Relaxed surfaces of MgOHF (P-3m1)

Miller indices refer to the conventional cell with roughly a = 3.1 Å, c = 8.9 Å. A slab's termination, or an adsorbate's site, needn't be the most stable one. Unless it was free, the lattice is the bulk crystal's, which may come from another functional.

A (0001) slab (4 F, 4 H, 4 Mg and 4 O atoms), relaxed in r2SCAN+rVV10:
16
Lattice="3.0884 0 0 -1.5442 2.6747 0 0 0 29.663" pbc="T T F"
F 0 1.783 7.117
Mg 0 0 8.045
O 1.544 0.892 9.093
H 1.544 0.892 10.053
H 0 1.783 10.684
O 0 1.783 11.645
Mg 0 0 12.692
F 1.544 0.892 13.619
F 0 1.783 16.044
Mg 0 0 16.971
O 1.544 0.892 18.018
H 1.544 0.892 18.979
H 0 1.783 19.61
O 0 1.783 20.57
Mg 0 0 21.618
F 1.544 0.892 22.546

A (0001) slab (6 F, 6 H, 6 Mg and 6 O atoms), relaxed in r2SCAN+rVV10 with the first 8 atoms held:
24
Lattice="3.0884 0 0 -1.5442 2.6747 0 0 0 38.5404" pbc="T T F"
F 0 1.783 16.037
Mg 0 0 16.96
O 1.544 0.892 18.004
H 1.544 0.892 18.964
H 0 1.783 19.576
O 0 1.783 20.537
Mg 0 0 21.58
F 1.544 0.892 22.503
F 0 1.783 7.117
Mg 0 0 8.045
O 1.544 0.892 9.093
H 1.544 0.892 10.053
H 0 1.783 10.684
O 0 1.783 11.645
Mg 0 0 12.692
F 1.544 0.892 13.619
F 0 1.783 24.921
Mg 0 0 25.848
O 1.544 0.892 26.896
H 1.544 0.892 27.856
H 0 1.783 28.488
O 0 1.783 29.448
Mg 0 0 30.495
F 1.544 0.892 31.424
